Relaxed point defects in ZnBeSe2 (Pmc21)

Each is one defect in a periodic cell, named by the atoms that it adds and removes. Nearby atoms may have rearranged, and its site needn't be the most stable one. Unless it was free, the lattice is the bulk crystal's, which may come from another functional.

One Se vacancy (Be12Se23Zn12, charge +2), loosely relaxed in r2SCAN:
47
Lattice="3.8023 -6.6414 6.2894 3.8023 -6.6414 -6.2894 7.6046 6.6414 0" pbc="T T T"
Se 5.668 -7.602 -4.047
Se 9.526 -0.975 -4.04
Se 7.689 -4.526 -3.856
Be 9.578 -5.583 -3.147
Zn 7.623 -2.22 -3.08
Zn 11.406 -2.197 -3.078
Be 6.223 -5.833 -2.991
Zn 3.79 -1.65 -2.98
Be 8.996 0.803 -2.981
Se 5.726 -5.656 -0.904
Se 9.524 -5.663 -0.905
Se 13.259 -5.681 -0.908
Se 5.726 0.972 -0.909
Se 9.491 0.969 -0.895
Se 11.412 -8.753 -0.68
Se 7.606 -8.713 -0.693
Se 3.803 -2.098 -0.672
Se 7.605 -2.119 -0.67
Se 11.4 -2.103 -0.667
Zn 7.605 -11.065 -0.618
Se 7.602 4.539 -0.646
Zn 3.797 -4.443 -0.051
Be 5.68 -7.717 -0.025
Be 9.535 -7.7 -0.026
Be 13.3 -7.719 -0.007
Zn 7.645 -4.452 0.031
Zn 11.398 -4.436 0.012
Be 1.882 -1.064 -0.001
Be 5.729 -1.054 0.018
Be 9.497 -1.086 0.019
Zn 3.851 2.201 -0.012
Zn 7.602 2.198 0.038
Se 5.639 -7.632 2.217
Se 9.559 -7.638 2.23
Se 5.719 -0.986 2.254
Se 9.498 -0.997 2.253
Se 3.786 -4.533 2.418
Se 7.592 -4.546 2.455
Se 11.354 -4.497 2.454
Se 7.626 2.128 2.462
Be 5.694 -5.57 3.094
Be 9.481 -5.567 3.134
Zn 3.81 -2.188 3.112
Be 9.48 1.047 3.111
Zn 7.607 -2.204 3.174
Zn 11.373 -2.17 3.229
Se 5.763 -5.677 5.372

One Se vacancy (Be12Se23Zn12, charge -2), relaxed in r2SCAN:
47
Lattice="3.8023 -6.6414 6.2894 3.8023 -6.6414 -6.2894 7.6046 6.6414 0" pbc="T T T"
Zn 4.448 -4.559 -4.971
Se 5.802 -7.632 -4.073
Se 9.553 -0.746 -4.058
Se 7.793 -4.451 -3.881
Be 5.876 -5.508 -3.364
Be 9.591 -5.569 -3.174
Zn 2.985 -3.261 -3.201
Zn 11.406 -2.066 -3.174
Zn 7.608 -2.044 -3.225
Be 9.371 1.389 -3.132
Se 5.693 -5.628 -1.053
Se 9.539 -5.651 -0.921
Se 13.44 -5.564 -0.86
Se 5.706 0.973 -0.941
Se 9.49 1.013 -0.895
Se 3.798 -2.164 -0.84
Se 11.424 -8.714 -0.695
Se 7.617 -2.099 -0.737
Se 11.406 -2.072 -0.723
Se 7.611 4.56 -0.72
Se 7.619 -8.838 -0.597
Be 5.754 -7.69 -0.052
Zn 7.596 -4.461 -0.06
Be 1.983 -1.068 -0.074
Be 5.669 -1.098 -0.085
Zn 3.8 2.188 -0.052
Be 9.467 -7.703 0.021
Be 13.321 -7.59 -0.043
Zn 11.486 -4.459 -0.041
Zn 3.825 -4.425 0.007
Be 9.493 -1.042 -0.025
Zn 7.585 2.222 -0.004
Se 9.4 -7.707 2.24
Se 5.713 -7.645 2.211
Se 5.696 -0.988 2.204
Se 9.456 -0.929 2.234
Se 3.831 -4.546 2.441
Se 7.544 -4.538 2.412
Se 11.206 -4.498 2.406
Se 7.655 2.18 2.451
Be 9.408 -5.664 3.065
Zn 11.371 -2.145 3.093
Be 5.691 -5.624 3.157
Zn 7.59 -2.189 3.152
Be 9.529 1.11 3.2
Zn 3.835 -2.233 3.281
Se 5.672 -5.642 5.405

One Se vacancy (Be12Se23Zn12, charge +1, atomic moments summing to 0.4 μB), relaxed in r2SCAN:
47
Lattice="3.8023 -6.6414 6.2894 3.8023 -6.6414 -6.2894 7.6046 6.6414 0" pbc="T T T"
Se 5.701 -7.617 -4.065
Se 9.53 -0.956 -4.049
Se 7.692 -4.511 -3.863
Zn 3.804 -2.292 -3.264
Be 9.572 -5.588 -3.16
Zn 7.604 -2.183 -3.116
Zn 11.413 -2.185 -3.094
Be 6.145 -5.776 -3.04
Be 9.086 0.888 -3.031
Se 9.518 -5.65 -0.912
Se 5.704 -5.643 -0.925
Se 13.348 -5.615 -0.861
Se 5.711 0.982 -0.909
Se 9.498 0.994 -0.91
Se 3.801 -2.103 -0.786
Se 7.605 -8.702 -0.695
Se 11.418 -8.738 -0.691
Se 7.612 -2.11 -0.688
Se 11.405 -2.097 -0.671
Se 7.601 4.547 -0.677
Be 5.689 -7.695 -0.004
Be 9.528 -7.689 -0.015
Be 13.306 -7.677 -0.023
Zn 7.619 -4.451 0.019
Zn 3.796 -4.398 -0.022
Zn 11.411 -4.448 -0.001
Be 1.907 -1.054 -0.048
Be 5.703 -1.069 -0.033
Be 9.502 -1.063 0.004
Zn 3.811 2.195 -0.029
Zn 7.597 2.207 0.028
Zn 7.619 -10.995 0.054
Se 5.701 -7.636 2.239
Se 9.51 -7.648 2.23
Se 5.696 -0.993 2.226
Se 9.497 -0.966 2.253
Se 3.804 -4.536 2.425
Se 11.327 -4.504 2.445
Se 7.576 -4.537 2.458
Se 7.639 2.127 2.465
Be 5.693 -5.577 3.141
Be 9.445 -5.592 3.138
Zn 3.815 -2.214 3.153
Zn 7.6 -2.188 3.158
Zn 11.394 -2.154 3.176
Be 9.522 1.081 3.15
Se 5.679 -5.628 5.418

One Se vacancy (Be12Se23Zn12, charge -1, atomic moments summing to 0.5 μB), relaxed in r2SCAN:
47
Lattice="3.8023 -6.6414 6.2894 3.8023 -6.6414 -6.2894 7.6046 6.6414 0" pbc="T T T"
Se 5.756 -7.616 -4.086
Se 9.548 -0.795 -4.046
Se 7.731 -4.459 -3.876
Be 5.862 -5.535 -3.331
Zn 3.388 -3.091 -3.327
Be 9.558 -5.582 -3.163
Zn 7.607 -2.067 -3.196
Zn 11.403 -2.103 -3.144
Be 9.372 1.284 -3.129
Se 5.696 -5.633 -1.036
Se 9.527 -5.656 -0.906
Se 3.794 -2.171 -0.851
Se 5.71 0.972 -0.922
Se 9.516 1.036 -0.908
Se 13.457 -5.551 -0.806
Se 11.426 -8.714 -0.695
Se 7.623 -2.092 -0.727
Se 11.399 -2.083 -0.702
Se 7.598 4.547 -0.701
Se 7.613 -8.82 -0.614
Be 1.952 -1.081 -0.078
Be 5.674 -1.102 -0.083
Be 5.724 -7.697 -0.03
Be 9.481 -7.709 0.025
Be 13.319 -7.607 -0.025
Zn 11.465 -4.459 -0.023
Zn 3.841 -4.419 0.024
Zn 7.596 -4.448 -0.044
Be 9.502 -1.029 -0.021
Zn 3.811 2.199 -0.041
Zn 7.599 2.211 0.018
Zn 7.935 -11.091 0.886
Se 5.719 -7.672 2.23
Se 5.676 -0.994 2.206
Se 9.469 -0.921 2.248
Se 9.389 -7.73 2.256
Se 7.56 -4.541 2.428
Se 11.269 -4.501 2.426
Se 3.83 -4.543 2.452
Se 7.643 2.16 2.473
Be 9.425 -5.666 3.097
Zn 7.588 -2.182 3.148
Zn 11.371 -2.143 3.125
Be 5.698 -5.623 3.161
Be 9.54 1.115 3.22
Zn 3.817 -2.219 3.25
Se 5.677 -5.636 5.434

One Se vacancy (Be12Se23Zn12, charge -3, atomic moments summing to 0.5 μB), loosely relaxed in r2SCAN:
47
Lattice="3.8023 -6.6414 6.2894 3.8023 -6.6414 -6.2894 7.6046 6.6414 0" pbc="T T T"
Zn 4.007 -4.796 -4.221
Se 5.812 -7.655 -4.078
Se 9.532 -0.817 -4.082
Se 7.786 -4.498 -3.907
Be 5.901 -5.542 -3.325
Zn 7.607 -2.096 -3.273
Be 9.602 -5.564 -3.204
Zn 11.409 -2.079 -3.198
Be 9.442 1.502 -3.233
Zn 2.726 -3.012 -2.957
Se 5.726 -5.626 -1.026
Se 9.536 -5.649 -0.952
Se 5.725 0.993 -0.958
Se 9.533 1.018 -0.958
Se 13.428 -5.598 -0.921
Se 3.844 -2.102 -0.765
Se 7.64 -2.099 -0.768
Se 7.62 -8.812 -0.652
Se 11.414 -8.737 -0.718
Se 11.428 -2.072 -0.749
Se 7.608 4.567 -0.72
Be 5.795 -7.672 -0.094
Be 13.303 -7.607 -0.054
Zn 7.606 -4.454 -0.056
Zn 11.498 -4.469 -0.109
Be 5.732 -1.059 -0.066
Be 1.985 -1.025 -0.065
Be 9.523 -1.041 -0.062
Zn 3.752 2.154 -0.066
Be 9.454 -7.712 -0.006
Zn 3.847 -4.409 -0.026
Zn 7.634 2.221 -0.044
Se 9.397 -7.713 2.221
Se 5.713 -7.559 2.151
Se 5.733 -0.988 2.202
Se 9.509 -0.955 2.2
Se 11.222 -4.512 2.335
Se 3.845 -4.544 2.413
Se 7.569 -4.535 2.408
Se 7.673 2.163 2.415
Be 9.439 -5.675 3.043
Zn 7.631 -2.192 3.135
Zn 11.451 -2.178 3.102
Be 5.705 -5.604 3.184
Zn 3.84 -2.234 3.245
Be 9.545 1.084 3.163
Se 5.629 -5.629 5.404

One Zn vacancy (Be12Se24Zn11, charge -2), relaxed in r2SCAN:
47
Lattice="3.8023 -6.6414 6.2894 3.8023 -6.6414 -6.2894 7.6046 6.6414 0" pbc="T T T"
Se 9.505 -0.982 -4.059
Se 5.71 -7.628 -4.041
Se 3.803 -4.554 -3.903
Se 7.592 -4.535 -3.84
Be 9.495 -5.57 -3.154
Be 5.627 -5.549 -3.156
Zn 3.781 -2.292 -3.152
Zn 7.6 -2.183 -3.164
Be 9.586 1.091 -3.159
Zn 11.404 -2.181 -3.135
Se 5.7 -5.639 -0.891
Se 9.524 -5.632 -0.903
Se 13.419 -5.638 -0.888
Se 5.688 0.998 -0.895
Se 9.507 0.983 -0.887
Se 11.386 -8.751 -0.688
Se 3.803 -2.095 -0.694
Se 7.605 -2.104 -0.699
Se 11.429 -2.107 -0.689
Se 7.607 4.523 -0.696
Se 7.606 -8.794 -0.643
Be 13.289 -7.649 -0.063
Be 5.787 -7.705 -0.024
Be 9.429 -7.709 -0.042
Zn 7.612 -4.459 0.014
Zn 11.518 -4.498 -0.034
Zn 3.802 -4.432 0.036
Be 5.692 -1.055 -0.012
Be 9.522 -1.069 -0.014
Be 1.908 -0.992 -0.04
Zn 3.685 2.15 -0.025
Zn 7.6 2.192 0.02
Se 5.707 -7.63 2.25
Se 9.481 -7.628 2.248
Se 5.698 -0.989 2.247
Se 9.51 -0.992 2.238
Se 11.427 -4.551 2.444
Se 3.802 -4.53 2.46
Se 7.613 -4.535 2.461
Se 7.607 2.103 2.46
Be 9.521 -5.583 3.135
Zn 11.418 -2.21 3.146
Be 5.709 -5.604 3.211
Zn 7.609 -2.189 3.171
Be 9.508 1.043 3.212
Zn 3.786 -2.183 3.262
Se 5.596 -5.63 5.4

One Zn vacancy (Be12Se24Zn11, charge -1, atomic moments summing to 0.7 μB), loosely relaxed in r2SCAN:
47
Lattice="3.8023 -6.6414 6.2894 3.8023 -6.6414 -6.2894 7.6046 6.6414 0" pbc="T T T"
Se 5.699 -7.625 -4.045
Se 9.51 -0.989 -4.046
Se 3.8 -4.549 -3.918
Se 7.591 -4.53 -3.829
Be 9.497 -5.578 -3.162
Be 5.623 -5.543 -3.159
Zn 3.778 -2.291 -3.152
Be 9.583 1.096 -3.162
Zn 7.598 -2.181 -3.148
Zn 11.408 -2.183 -3.13
Se 13.408 -5.67 -0.923
Se 5.704 -5.624 -0.897
Se 9.562 -5.649 -0.904
Se 5.662 1.002 -0.895
Se 9.508 0.985 -0.897
Se 7.603 -8.762 -0.657
Se 11.412 -8.725 -0.688
Se 3.794 -2.09 -0.695
Se 7.602 -2.109 -0.689
Se 11.424 -2.095 -0.685
Se 7.616 4.496 -0.699
Be 5.771 -7.691 -0.019
Be 9.468 -7.718 -0.012
Be 13.351 -7.696 -0.017
Zn 7.627 -4.464 0.014
Zn 3.799 -4.434 0.029
Zn 11.534 -4.448 0
Be 5.684 -1.057 -0.01
Be 9.511 -1.06 -0.013
Be 1.891 -1.029 -0.02
Zn 3.669 2.175 0.004
Zn 7.6 2.168 0.026
Se 5.705 -7.632 2.241
Se 5.696 -0.997 2.244
Se 9.509 -1 2.238
Se 9.484 -7.637 2.254
Se 3.804 -4.51 2.453
Se 7.6 -4.534 2.467
Se 11.422 -4.549 2.456
Se 7.61 2.104 2.475
Be 9.507 -5.585 3.134
Zn 11.42 -2.207 3.14
Be 9.524 1.053 3.149
Be 5.691 -5.604 3.176
Zn 3.781 -2.163 3.242
Zn 7.604 -2.188 3.166
Se 5.571 -5.654 5.384

One Be vacancy (Be11Se24Zn12, charge -2), relaxed in r2SCAN:
47
Lattice="3.8023 -6.6414 6.2894 3.8023 -6.6414 -6.2894 7.6046 6.6414 0" pbc="T T T"
Se 5.692 -7.614 -4.054
Se 9.494 -1 -4.05
Se 3.795 -4.522 -3.835
Se 7.595 -4.511 -3.839
Be 5.702 -5.561 -3.162
Be 9.509 1.059 -3.177
Be 9.492 -5.538 -3.104
Zn 7.514 -2.151 -3.111
Zn 11.395 -2.179 -3.129
Zn 3.853 -2.149 -3.124
Se 5.7 -5.654 -0.907
Se 9.519 -5.675 -0.933
Se 13.318 -5.69 -0.903
Se 5.71 0.971 -0.857
Se 9.504 0.988 -0.907
Se 11.477 -8.752 -0.691
Se 7.519 -8.746 -0.691
Se 3.802 -2.11 -0.666
Se 7.594 -2.112 -0.657
Se 11.369 -2.108 -0.688
Se 7.658 4.535 -0.701
Zn 7.568 -11.027 -0.021
Be 13.311 -7.768 -0.048
Be 5.687 -7.747 -0.042
Zn 3.813 -4.46 0.014
Zn 7.688 -4.489 -0.026
Zn 11.359 -4.49 -0.039
Be 5.708 -1.069 0.038
Be 9.486 -1.069 -0.013
Be 1.919 -1.035 -0.012
Zn 7.603 2.198 0.016
Zn 3.829 2.267 -0.002
Se 5.696 -7.635 2.244
Se 9.499 -0.987 2.234
Se 9.491 -7.616 2.25
Se 5.713 -0.987 2.273
Se 7.617 -4.55 2.446
Se 11.401 -4.547 2.444
Se 7.623 2.114 2.449
Se 3.806 -4.528 2.454
Be 5.715 -5.581 3.13
Zn 11.41 -2.206 3.137
Be 9.518 1.054 3.145
Be 9.502 -5.656 3.174
Zn 3.78 -2.172 3.225
Zn 7.622 -2.222 3.227
Se 5.71 -5.627 5.389

One Be vacancy (Be11Se24Zn12, charge -1, atomic moments summing to 0.7 μB), loosely relaxed in r2SCAN:
47
Lattice="3.8023 -6.6414 6.2894 3.8023 -6.6414 -6.2894 7.6046 6.6414 0" pbc="T T T"
Se 5.695 -7.608 -4.056
Se 9.501 -0.998 -4.044
Se 3.797 -4.51 -3.834
Se 7.59 -4.511 -3.835
Be 5.69 -5.558 -3.158
Be 9.509 1.061 -3.172
Be 9.486 -5.56 -3.149
Zn 11.4 -2.175 -3.131
Zn 3.847 -2.136 -3.121
Zn 7.515 -2.141 -3.124
Se 9.502 -5.676 -0.957
Se 5.677 -5.658 -0.903
Se 13.339 -5.671 -0.908
Se 5.705 0.978 -0.87
Se 9.511 0.972 -0.91
Se 7.515 -8.724 -0.705
Se 11.489 -8.718 -0.704
Se 11.365 -2.15 -0.688
Se 3.808 -2.1 -0.67
Se 7.604 -2.126 -0.672
Se 7.661 4.529 -0.69
Zn 7.598 -11.028 0.006
Be 13.341 -7.764 -0.031
Be 5.671 -7.739 -0.026
Zn 7.642 -4.501 -0.003
Zn 11.39 -4.527 0.002
Zn 3.797 -4.444 0.021
Be 5.716 -1.074 0.028
Be 9.491 -1.081 -0.004
Be 1.927 -1.037 -0.01
Zn 7.612 2.18 0.012
Zn 3.828 2.272 0.007
Se 5.69 -7.627 2.241
Se 9.486 -7.617 2.225
Se 9.511 -0.988 2.239
Se 5.708 -1.007 2.263
Se 7.606 -4.556 2.451
Se 3.803 -4.523 2.458
Se 11.399 -4.549 2.457
Se 7.617 2.117 2.454
Be 5.702 -5.577 3.139
Be 9.513 1.062 3.138
Be 9.492 -5.651 3.173
Zn 3.777 -2.17 3.201
Zn 7.631 -2.223 3.211
Zn 11.413 -2.201 3.155
Se 5.711 -5.619 5.395

One interstitial Se atom (Be12Se25Zn12, charge -2), loosely relaxed in r2SCAN:
49
Lattice="3.8023 -6.6414 6.2894 3.8023 -6.6414 -6.2894 7.6046 6.6414 0" pbc="T T T"
Se 9.632 -1.05 -4.06
Se 5.762 -7.62 -4.011
Se 7.659 -4.476 -3.876
Se 4.005 -4.495 -3.769
Be 9.522 -5.578 -3.2
Zn 3.781 -2.11 -3.163
Zn 7.61 -2.076 -3.184
Be 5.841 -5.546 -3.137
Zn 11.482 -2.21 -3.089
Be 9.904 0.922 -3.02
Se 9.521 -5.683 -0.999
Se 5.673 1.054 -1.008
Se 5.774 -5.628 -0.881
Se 13.274 -5.619 -0.86
Se 7.583 -2.026 -0.758
Se 9.638 0.952 -0.8
Se 7.61 -8.748 -0.67
Se 11.426 -8.745 -0.747
Se 3.791 -2.093 -0.704
Se 11.463 -2.099 -0.69
Se 7.603 4.517 -0.728
Be 9.523 -7.68 -0.075
Be 5.694 -0.998 -0.093
Zn 7.631 2.164 -0.084
Be 5.701 -7.675 0.004
Be 13.332 -7.705 -0.032
Be 1.87 -1.096 0.038
Zn 3.776 2.198 -0.046
Zn 7.54 -11.082 0.102
Zn 3.885 -4.433 0.092
Be 9.542 -1.055 0.139
Zn 7.644 -4.395 0.168
Zn 11.412 -4.458 0.254
Se 9.485 -3.626 1.661
Se 9.484 -7.53 2.179
Se 5.758 -0.957 2.163
Se 5.565 -7.725 2.26
Se 9.495 -0.688 2.361
Se 7.541 2.171 2.39
Se 3.653 -4.434 2.523
Se 6.994 -4.724 2.617
Se 11.976 -4.769 2.654
Be 9.351 -5.39 2.955
Zn 7.672 -2.32 3.026
Zn 11.294 -2.417 3.071
Zn 3.905 -2.126 3.179
Be 9.386 1.261 3.185
Be 5.301 -5.741 3.274
Se 5.596 -5.705 5.496

One interstitial Se atom (Be12Se25Zn12, charge -1, atomic moments summing to 0.7 μB), loosely relaxed in r2SCAN:
49
Lattice="3.8023 -6.6414 6.2894 3.8023 -6.6414 -6.2894 7.6046 6.6414 0" pbc="T T T"
Se 9.482 -0.971 -4.059
Se 5.723 -7.662 -4.029
Se 7.691 -4.481 -3.848
Se 4.192 -4.62 -3.731
Be 9.504 -5.585 -3.208
Zn 3.654 -2.249 -3.172
Be 5.971 -5.647 -3.077
Zn 11.379 -2.165 -3.144
Zn 7.554 -2.125 -3.106
Be 9.873 0.994 -3.104
Se 9.495 -5.717 -1.003
Se 13.288 -5.668 -0.933
Se 5.655 0.975 -0.94
Se 9.532 0.982 -0.901
Se 5.802 -5.63 -0.846
Se 11.368 -8.754 -0.67
Se 3.748 -2.118 -0.712
Se 7.582 -2.104 -0.668
Se 11.39 -2.061 -0.72
Se 7.555 4.523 -0.715
Se 7.554 -8.774 -0.642
Zn 7.594 2.184 -0.062
Be 9.456 -7.705 -0.011
Be 13.266 -7.699 -0.02
Be 5.672 -7.648 0.043
Zn 3.838 -4.461 -0.001
Zn 11.413 -4.449 0.003
Be 1.861 -1.087 0.009
Be 5.649 -1.073 -0.036
Be 9.482 -1.04 0.011
Zn 3.755 2.172 -0.001
Zn 7.53 -11.102 0.156
Zn 7.749 -4.428 0.184
Se 9.995 -4.109 1.975
Se 9.399 -7.642 2.247
Se 12.754 -4.019 2.21
Se 5.641 -0.982 2.206
Se 5.622 -7.454 2.277
Se 9.42 -0.859 2.25
Se 3.633 -4.485 2.448
Se 7.543 2.153 2.401
Se 7.156 -4.479 2.592
Be 9.059 -5.622 3.135
Zn 11.332 -2.191 3.129
Be 9.389 1.135 3.117
Be 5.398 -5.529 3.239
Zn 3.79 -2.202 3.21
Zn 7.56 -2.135 3.166
Se 5.613 -5.675 5.458

One interstitial Se atom (Be12Se25Zn12, charge -3, atomic moments summing to 0.5 μB), loosely relaxed in r2SCAN:
49
Lattice="3.8023 -6.6414 6.2894 3.8023 -6.6414 -6.2894 7.6046 6.6414 0" pbc="T T T"
Se 9.641 -1.057 -4.065
Se 5.764 -7.628 -4.02
Se 7.679 -4.463 -3.855
Se 4.095 -4.511 -3.781
Be 9.535 -5.581 -3.197
Zn 3.774 -2.148 -3.163
Zn 7.595 -2.036 -3.159
Be 5.894 -5.568 -3.112
Zn 11.489 -2.213 -3.083
Be 10.001 0.928 -3.051
Se 9.522 -5.695 -1.011
Se 5.633 1.068 -1.025
Se 5.792 -5.639 -0.863
Se 13.268 -5.634 -0.882
Se 9.655 0.981 -0.839
Se 7.613 -8.754 -0.659
Se 11.407 -8.747 -0.733
Se 3.806 -2.083 -0.703
Se 11.449 -2.103 -0.681
Se 7.598 -2.001 -0.738
Se 7.597 4.512 -0.74
Be 9.509 -7.676 -0.052
Be 5.69 -0.972 -0.089
Zn 7.631 2.155 -0.116
Be 5.689 -7.687 0.011
Be 13.329 -7.707 -0.032
Be 1.863 -1.11 0.036
Zn 3.735 2.201 -0.021
Zn 7.526 -11.093 0.1
Zn 3.891 -4.429 0.088
Be 9.593 -0.988 0.111
Zn 7.677 -4.371 0.172
Zn 11.396 -4.476 0.28
Se 9.49 -3.685 1.783
Se 9.446 -7.509 2.199
Se 5.766 -0.943 2.15
Se 5.572 -7.747 2.255
Se 9.572 -0.659 2.288
Se 7.55 2.171 2.379
Se 3.642 -4.42 2.519
Se 6.884 -4.709 2.609
Se 12.121 -4.736 2.611
Be 8.969 -5.421 2.988
Zn 7.743 -2.271 3.02
Zn 11.326 -2.473 3.06
Zn 3.92 -2.111 3.185
Be 9.388 1.254 3.16
Be 5.25 -5.778 3.276
Se 5.583 -5.726 5.494

One interstitial Be atom (Be13Se24Zn12, charge +2), relaxed in r2SCAN:
49
Lattice="3.8023 -6.6414 6.2894 3.8023 -6.6414 -6.2894 7.6046 6.6414 0" pbc="T T T"
Se 5.767 -7.618 -4.08
Se 9.482 -0.981 -4.091
Se 3.808 -4.55 -3.853
Se 7.582 -4.508 -3.857
Be 5.708 -5.565 -3.159
Zn 3.806 -2.205 -3.185
Zn 7.586 -2.172 -3.16
Be 9.508 1.068 -3.199
Be 9.392 -5.519 -3.11
Zn 11.415 -1.922 -3.09
Se 5.707 -5.663 -0.922
Se 9.503 -5.658 -0.915
Se 13.329 -5.647 -0.919
Se 5.698 0.989 -0.939
Se 9.514 0.988 -0.943
Se 7.607 -8.753 -0.673
Se 11.409 -8.748 -0.684
Se 3.801 -2.109 -0.736
Se 7.605 -2.104 -0.723
Se 11.418 -2.118 -0.708
Se 7.61 4.549 -0.684
Be 5.689 -1.072 -0.13
Be 9.509 -1.067 -0.123
Zn 7.605 2.204 -0.108
Zn 7.633 -11.104 0.012
Be 5.703 -7.695 -0.02
Be 9.503 -7.701 -0.024
Be 13.307 -7.694 -0.047
Zn 11.411 -4.463 -0.031
Zn 3.813 -4.441 -0.045
Zn 7.597 -4.446 -0.036
Be 1.93 -1.055 -0.049
Zn 3.806 2.182 -0.001
Be 7.606 0.001 2.094
Se 5.674 -7.637 2.226
Se 9.499 -7.628 2.214
Se 5.715 -0.977 2.202
Se 9.495 -0.984 2.199
Se 7.605 -4.596 2.4
Se 11.399 -4.558 2.405
Se 3.851 -4.541 2.406
Se 7.617 2.107 2.417
Be 5.716 -5.605 3.138
Be 9.511 -5.598 3.102
Zn 7.596 -2.38 3.236
Zn 11.55 -2.313 3.221
Be 9.627 1.109 3.171
Zn 3.666 -2.307 3.25
Se 5.718 -5.655 5.369

Zn in place of one Se atom (Be12Se23Zn13, charge +2), loosely relaxed in r2SCAN:
48
Lattice="3.8023 -6.6414 6.2894 3.8023 -6.6414 -6.2894 7.6046 6.6414 0" pbc="T T T"
Se 9.455 -0.969 -4.057
Se 5.685 -7.634 -4.041
Se 3.814 -4.575 -3.846
Se 7.587 -4.558 -3.827
Be 9.519 -5.585 -3.186
Be 5.699 -5.605 -3.124
Zn 11.396 -2.191 -3.124
Be 9.494 1.059 -3.112
Zn 3.597 -2.356 -3.022
Zn 7.809 -2.33 -3.018
Se 5.707 -5.654 -0.889
Se 13.313 -5.654 -0.897
Se 9.512 -5.649 -0.89
Se 9.509 0.991 -0.888
Se 5.715 1.003 -0.849
Se 7.591 -8.778 -0.69
Se 11.414 -8.775 -0.696
Se 3.81 -2.11 -0.663
Se 7.601 -2.104 -0.657
Se 11.405 -2.101 -0.685
Se 7.599 4.541 -0.692
Be 9.497 -7.766 -0.491
Zn 7.626 -11.128 0.001
Be 5.697 -7.695 -0.028
Be 13.31 -7.689 -0.027
Zn 3.806 -4.465 0.036
Zn 7.595 -4.459 0.012
Zn 11.437 -4.432 -0.005
Be 1.886 -1.066 0.002
Be 5.699 -1.073 -0.004
Be 9.524 -1.046 0
Zn 3.771 2.169 0.029
Zn 7.642 2.219 0.044
Zn 9.531 -7.476 2.139
Se 5.76 -7.62 2.231
Se 5.688 -0.998 2.24
Se 9.517 -0.973 2.246
Se 11.41 -4.532 2.45
Se 3.813 -4.555 2.466
Se 7.614 -4.55 2.46
Se 7.597 2.111 2.47
Zn 3.772 -2.219 3.118
Zn 7.617 -2.166 3.117
Be 9.505 1.072 3.145
Be 5.702 -5.581 3.166
Zn 11.415 -2.145 3.164
Be 9.518 -5.155 3.34
Se 5.713 -5.677 5.391

Zn in place of one Se atom (Be12Se23Zn13, charge +4), loosely relaxed in r2SCAN:
48
Lattice="3.8023 -6.6414 6.2894 3.8023 -6.6414 -6.2894 7.6046 6.6414 0" pbc="T T T"
Se 9.463 -0.981 -4.055
Se 5.697 -7.647 -3.996
Se 3.84 -4.616 -3.8
Se 7.606 -4.602 -3.818
Be 9.528 -5.608 -3.205
Zn 11.388 -2.216 -3.154
Be 5.738 -5.629 -3.115
Be 9.54 1.014 -3.067
Zn 7.954 -2.424 -3.014
Zn 3.445 -2.5 -2.877
Se 13.315 -5.658 -0.863
Se 5.706 -5.652 -0.839
Se 9.509 -5.648 -0.837
Se 5.737 1.039 -0.829
Se 9.555 1.01 -0.849
Be 9.597 -7.818 -0.716
Se 11.353 -2.153 -0.703
Se 7.618 -1.964 -0.702
Se 7.635 -8.802 -0.642
Se 3.82 -2.102 -0.595
Se 7.641 4.537 -0.641
Be 5.547 -7.774 -0.058
Zn 7.557 -4.197 -0.054
Be 13.35 -7.691 -0.012
Be 5.69 -1.023 -0.015
Be 9.567 -1.007 0.03
Zn 3.795 2.178 0.043
Zn 7.634 -11.208 0.07
Zn 3.79 -4.431 0.14
Zn 11.48 -4.447 0.077
Be 1.904 -1.058 0.053
Zn 7.672 2.209 0.088
Zn 7.613 -6.628 0.731
Se 5.735 -1.027 2.248
Se 5.792 -7.631 2.254
Se 9.6 -0.961 2.254
Se 7.665 -4.643 2.445
Se 3.834 -4.551 2.544
Se 11.468 -4.557 2.496
Se 7.618 2.079 2.512
Zn 3.802 -2.206 3.094
Zn 7.704 -2.122 3.099
Be 5.685 -5.577 3.241
Be 9.522 1.072 3.195
Zn 11.354 -2.239 3.256
Be 9.591 -5.1 3.396
Se 5.738 -5.676 5.435
Se 7.685 -2.159 5.551

Zn in place of one Se atom (Be12Se23Zn13, charge -2), relaxed in r2SCAN:
48
Lattice="3.8023 -6.6414 6.2894 3.8023 -6.6414 -6.2894 7.6046 6.6414 0" pbc="T T T"
Se 5.583 -7.681 -4.035
Se 9.171 -1.066 -4.017
Se 7.549 -4.602 -3.856
Se 3.727 -4.614 -3.826
Be 5.644 -5.63 -3.183
Be 9.474 -5.538 -3.212
Zn 6.895 -2.304 -3.151
Be 9.406 1.011 -3.189
Zn 11.187 -2.146 -3.126
Zn 4.452 -2.248 -3.007
Se 9.49 -5.635 -1.006
Se 5.705 -5.661 -0.905
Se 13.286 -5.641 -0.881
Se 9.487 0.997 -0.908
Se 7.6 -8.77 -0.771
Se 5.685 1.034 -0.826
Se 7.59 -2.088 -0.663
Se 11.403 -2.09 -0.668
Se 7.574 4.571 -0.692
Se 3.769 -2.106 -0.606
Be 9.534 -7.737 -0.129
Zn 7.598 -11.075 0.04
Be 5.761 -7.704 0.014
Be 13.225 -7.702 0.012
Zn 3.802 -4.457 0.01
Zn 11.344 -4.464 0.034
Zn 7.631 -4.437 0.007
Be 1.861 -1.058 0.012
Be 5.689 -1.048 0.025
Be 9.489 -1.047 0.004
Zn 3.777 2.235 0.027
Zn 7.594 2.225 0.02
Zn 9.448 -7.203 1.96
Se 9.577 -0.95 2.249
Se 6.01 -7.658 2.266
Se 5.662 -0.954 2.255
Se 3.832 -4.584 2.45
Se 7.595 -4.448 2.451
Se 11.373 -4.445 2.481
Se 7.606 2.138 2.453
Be 5.78 -5.602 3.115
Zn 3.74 -2.221 3.107
Zn 7.613 -2.137 3.072
Zn 11.594 -2.112 3.12
Be 9.447 -5.463 3.247
Be 9.513 1.082 3.151
Se 5.692 -5.653 5.384
Se 7.611 -2.111 5.488
